Relaxed surfaces of LuCoC (P42/mmc)

Miller indices refer to the conventional cell with roughly a = 3.5 Å, c = 6.4 Å. A slab's termination, or an adsorbate's site, needn't be the most stable one. Unless it was free, the lattice is the bulk crystal's, which may come from another functional.

A (101) slab (32 C, 32 Co and 32 Lu atoms), relaxed in PBEsol with the first 36 atoms held:
96
Lattice="8.219 0 0 2.0602 12.8275 0 0 0 27.722" pbc="T T F"
Co 6.17 0.989 12.301
C 1.29 2.593 12.301
C 5.4 2.593 12.301
Co 4.63 4.196 12.301
C 3.86 5.799 12.301
C 7.97 5.799 12.301
Co 3.09 7.403 12.301
C 2.32 9.006 12.301
C 6.43 9.006 12.301
Co 9.77 10.61 12.301
C 4.89 12.213 12.301
C 9 12.213 12.301
Lu 3.345 1.606 13.081
Lu 1.805 4.813 13.081
Lu 8.485 8.02 13.081
Lu 6.945 11.227 13.081
Co 0.521 2.223 13.861
Co 7.2 5.43 13.861
Co 5.66 8.637 13.861
Co 4.12 11.844 13.861
Lu 5.915 2.84 14.641
Lu 4.375 6.047 14.641
Lu 2.835 9.254 14.641
Lu 9.515 12.461 14.641
Co 4.63 0.25 15.421
C 3.86 1.853 15.421
C 7.97 1.853 15.421
Co 3.09 3.457 15.421
C 2.32 5.06 15.421
C 6.43 5.06 15.421
Co 1.551 6.664 15.421
C 4.89 8.267 15.421
C 9 8.267 15.421
Co 8.23 9.871 15.421
C 3.351 11.474 15.421
C 7.46 11.474 15.421
Co 5.861 0.24 8.108
Co 9.033 10.858 8.13
Lu 5.853 10.721 8.505
C 9.74 12.576 8.475
Lu 2.047 1.048 8.558
Lu 8.901 4.261 8.552
Lu 7.397 7.448 8.561
C 4.308 0.165 9.017
C 2.694 3.254 9.063
C 1.207 6.457 9.087
C 7.987 9.734 9.054
Co 7.568 1.561 9.161
C 6.914 3.241 9.21
C 5.376 6.534 9.25
C 3.805 9.799 9.189
Co 2.924 11.362 9.154
Co 6.205 4.91 9.381
Co 4.714 8.238 9.377
Lu 4.789 2.367 9.93
Lu 3.315 5.514 9.915
Lu 1.806 8.691 9.952
Lu 8.186 11.86 10.271
Co 7.103 9.298 10.627
Co 5.472 12.593 10.599
Co 2.006 2.889 10.708
Co 8.717 6.15 10.738
Lu 0.723 0.359 11.565
Lu 7.439 3.558 11.555
Lu 5.896 6.765 11.58
Lu 4.355 10.002 11.555
Lu 6.964 7.301 16.142
Lu 1.858 0.88 16.157
Lu 8.505 4.064 16.167
Lu 5.421 10.509 16.167
Co 4.143 7.916 16.984
Co 2.635 11.178 17.014
Co 7.388 1.473 17.123
Co 5.757 4.769 17.095
Lu 4.674 2.207 17.451
Lu 2.835 5.375 17.77
Lu 9.545 8.553 17.807
Lu 8.071 11.7 17.792
Co 8.146 5.829 18.345
Co 6.654 9.156 18.341
C 0.835 4.267 18.533
C 7.484 7.533 18.472
C 5.946 10.825 18.512
Co 1.717 2.705 18.568
C 3.434 7.609 18.636
Co 5.292 12.505 18.561
C 6.492 1.074 18.705
C 4.873 4.332 18.669
C 1.947 10.813 18.659
Lu 0.534 0.191 19.164
C 3.12 1.49 19.247
Lu 7.007 3.346 19.217
Lu 5.463 6.619 19.161
Lu 3.959 9.806 19.17
Co 4.939 0.999 19.614
Co 3.827 3.209 19.592

A (101) slab (16 C, 16 Co and 16 Lu atoms), relaxed in PBEsol with the first 20 atoms held:
48
Lattice="7.1147 0 0 3.5573 7.4092 0 0 0 26.9419" pbc="T T F"
Lu 3.557 0.86 11.521
Lu 7.115 0.86 11.521
C 1.779 2.285 12.301
C 5.336 2.285 12.301
C 3.557 5.99 12.301
Co 5.336 5.99 12.301
C 7.115 5.99 12.301
Co 8.893 5.99 12.301
Lu 3.557 3.711 13.081
Lu 7.115 3.711 13.081
Co 1.779 1.431 13.861
Co 5.336 1.431 13.861
Lu 3.557 6.561 14.641
Lu 7.115 6.561 14.641
C 1.779 0.577 15.421
C 5.336 0.577 15.421
C 3.557 4.282 15.421
Co 5.336 4.282 15.421
C 7.115 4.282 15.421
Co 8.893 4.282 15.421
Co 5.336 5.417 8.125
Co 8.893 5.417 8.125
Lu 3.557 2.437 8.53
Lu 7.115 2.437 8.53
C 3.558 0.165 9.117
C 7.114 0.165 9.117
C 5.336 3.94 9.063
C 8.893 3.94 9.063
Co 1.779 0.209 9.206
Co 5.336 0.209 9.206
Lu 3.557 5.34 10.064
Lu 7.115 5.34 10.064
Co 1.779 3.022 10.642
Co 5.336 3.022 10.642
Lu 3.557 2.019 16.133
Lu 7.115 2.019 16.133
Co 5.336 7.158 16.987
Co 8.893 7.158 16.987
Lu 3.557 4.856 17.799
Lu 7.115 4.856 17.799
Co 1.779 2.469 18.314
Co 5.336 2.469 18.314
C 3.557 2.564 18.461
C 7.115 2.564 18.461
C 5.336 6.348 18.619
C 8.893 6.348 18.619
Lu 3.557 0.349 19.151
Lu 7.115 0.349 19.151

A (001) slab (16 C, 16 Co and 16 Lu atoms), relaxed in PBEsol:
48
Lattice="5.0308 0 0 0 10.0617 0 0 0 28.2388" pbc="T T F"
Lu 1.984 2.959 7.895
Lu 0.528 9.622 7.895
Co 2.831 0.309 9.098
Co 4.712 2.209 9.097
C 1.256 1.259 9.228
C 3.659 3.655 9.233
C 3.885 8.925 9.233
C 1.257 6.29 9.326
Co 2.469 4.996 9.571
Co 0.044 7.584 9.571
Lu 5.029 4.878 10.733
Lu 2.516 7.701 10.733
Lu 0.001 0.082 11.001
Lu 2.512 2.436 11.001
Co 2.493 5.045 12.315
C 3.772 6.29 12.315
Co 0.02 7.535 12.32
C 1.257 3.765 12.511
C 1.257 8.815 12.511
Co 2.495 0.018 12.65
C 3.773 1.259 12.656
Co 0.019 2.5 12.654
Lu 4.98 5.039 14.011
Lu 2.565 7.542 14.011
Lu 0.05 0.008 14.228
Lu 2.465 2.511 14.228
Co 2.536 5.049 15.589
C 1.258 6.29 15.583
Co 5.012 7.531 15.585
C 3.774 3.784 15.728
C 3.774 8.796 15.728
Co 2.537 0.014 15.923
C 1.258 1.259 15.924
Co 5.01 2.504 15.919
Lu 5.03 5.113 17.238
Lu 2.518 7.467 17.238
Lu 2.515 2.671 17.506
Lu 0.002 9.909 17.506
Co 4.986 2.553 18.668
Co 2.562 10.026 18.668
C 3.774 1.259 18.913
C 1.146 3.894 19.006
C 3.774 6.29 19.011
C 1.372 8.685 19.006
Co 2.2 5.34 19.141
Co 0.318 7.239 19.142
Lu 4.503 4.591 20.344
Lu 3.047 7.99 20.344

A (102) slab (20 C, 20 Co and 20 Lu atoms, net moment 1 μB), relaxed in PBEsol with the first 14 atoms held:
60
Lattice="7.1147 0 0 0 9.6364 0 0 0 27.2364" pbc="T T F"
C 1.779 4.384 12.419
C 5.336 4.384 12.419
Lu 0 0.661 13.618
Lu 3.557 0.661 13.618
Co 1.779 3.07 13.618
Co 5.336 3.07 13.618
Lu 0 5.479 13.618
Lu 3.557 5.479 13.618
C 0 7.889 13.618
Co 1.779 7.889 13.618
C 3.557 7.889 13.618
Co 5.336 7.889 13.618
C 1.779 1.757 14.818
C 5.336 1.757 14.818
C 1.779 9.603 7.855
Lu 0.048 1.15 8.759
Lu 3.509 1.15 8.759
C 0.002 3.51 8.889
C 3.556 3.51 8.889
Lu 0.013 5.837 8.864
Lu 3.544 5.837 8.864
Co 1.779 3.585 9.073
Co 5.336 3.571 9.073
Co 1.779 8.488 9.091
Co 5.336 8.639 9.414
C 5.336 6.949 9.883
C 1.779 6.941 10.001
Co 5.336 0.76 10.98
Co 1.779 5.485 11.021
Co 1.779 0.713 11.082
Co 5.336 5.573 11.068
C 0.001 0.804 11.157
C 3.557 0.804 11.157
Lu 3.56 3.203 11.283
Lu 7.112 3.203 11.283
Lu 0.018 8.016 11.264
Lu 3.539 8.016 11.264
Lu 3.56 2.937 15.954
Lu 7.112 2.937 15.954
Lu 0.018 7.761 15.973
Lu 3.539 7.761 15.973
C 0.001 5.337 16.079
C 3.557 5.337 16.079
Co 5.336 0.567 16.169
Co 1.779 0.656 16.216
Co 1.779 5.427 16.155
Co 5.336 5.381 16.257
C 1.779 8.836 17.235
C 5.336 8.828 17.354
Co 5.336 7.139 17.822
Co 1.779 7.29 18.146
Co 1.779 2.555 18.164
Co 5.336 2.57 18.164
C 0.002 2.631 18.347
C 3.556 2.631 18.347
Lu 0.013 0.304 18.373
Lu 3.544 0.304 18.373
Lu 0.048 4.991 18.477
Lu 3.509 4.991 18.477
C 1.779 6.174 19.381

A (103) slab (24 C, 24 Co and 24 Lu atoms), relaxed in PBEsol with the first 32 atoms held:
72
Lattice="7.1147 0 0 3.5573 12.4954 0 0 0 25.8794" pbc="T T F"
Lu 3.557 1.188 10.858
Lu 7.115 1.188 10.858
Co 1.779 3.552 11.321
C 3.557 3.552 11.321
Co 5.336 3.552 11.321
C 7.115 3.552 11.321
C 5.336 9.799 11.321
C 8.893 9.799 11.321
Lu 3.557 5.916 11.783
Lu 7.115 5.916 11.783
Co 5.336 8.28 12.246
Co 8.893 8.28 12.246
Lu 3.557 10.645 12.708
Lu 7.115 10.645 12.708
Co 1.779 0.514 13.171
C 3.557 0.514 13.171
Co 5.336 0.514 13.171
C 7.115 0.514 13.171
C 5.336 6.761 13.171
C 8.893 6.761 13.171
Lu 3.557 2.878 13.634
Lu 7.115 2.878 13.634
Co 1.779 5.242 14.096
Co 5.336 5.242 14.096
Lu 3.557 7.606 14.559
Lu 7.115 7.606 14.559
C 1.779 3.723 15.021
C 5.336 3.723 15.021
C 3.557 9.971 15.021
Co 5.336 9.971 15.021
C 7.115 9.971 15.021
Co 8.893 9.971 15.021
Lu 3.557 0.867 7.672
Lu 7.115 0.867 7.672
C 1.779 3.507 7.882
C 5.336 3.507 7.882
C 3.557 11.012 7.996
C 7.115 11.012 7.996
Co 5.336 11.276 8.283
Co 8.893 11.276 8.283
Lu 3.557 4.525 8.912
Lu 7.115 4.525 8.912
Co 1.779 2.208 8.958
Co 5.336 2.208 8.958
C 1.779 0.363 9.388
C 5.336 0.363 9.388
C 3.557 6.861 9.585
C 7.115 6.861 9.585
Lu 3.557 9.25 9.74
Lu 7.115 9.25 9.74
Co 5.336 6.906 9.798
Co 8.893 6.906 9.798
Co 5.336 11.448 10.612
Co 8.893 11.448 10.612
Lu 3.557 12.347 15.398
Lu 7.115 12.347 15.398
Co 1.779 2.282 16.1
Co 5.336 2.282 16.1
Lu 3.557 4.628 16.366
Lu 7.115 4.628 16.366
Co 5.336 6.942 16.668
Co 8.893 6.942 16.668
C 1.779 0.694 16.849
C 5.336 0.694 16.849
C 3.557 6.956 16.859
C 7.115 6.956 16.859
Lu 3.557 9.306 17.299
Lu 7.115 9.306 17.299
Co 5.336 11.5 17.41
Co 8.893 11.5 17.41
Lu 3.557 0.787 18.335
Lu 7.115 0.787 18.335
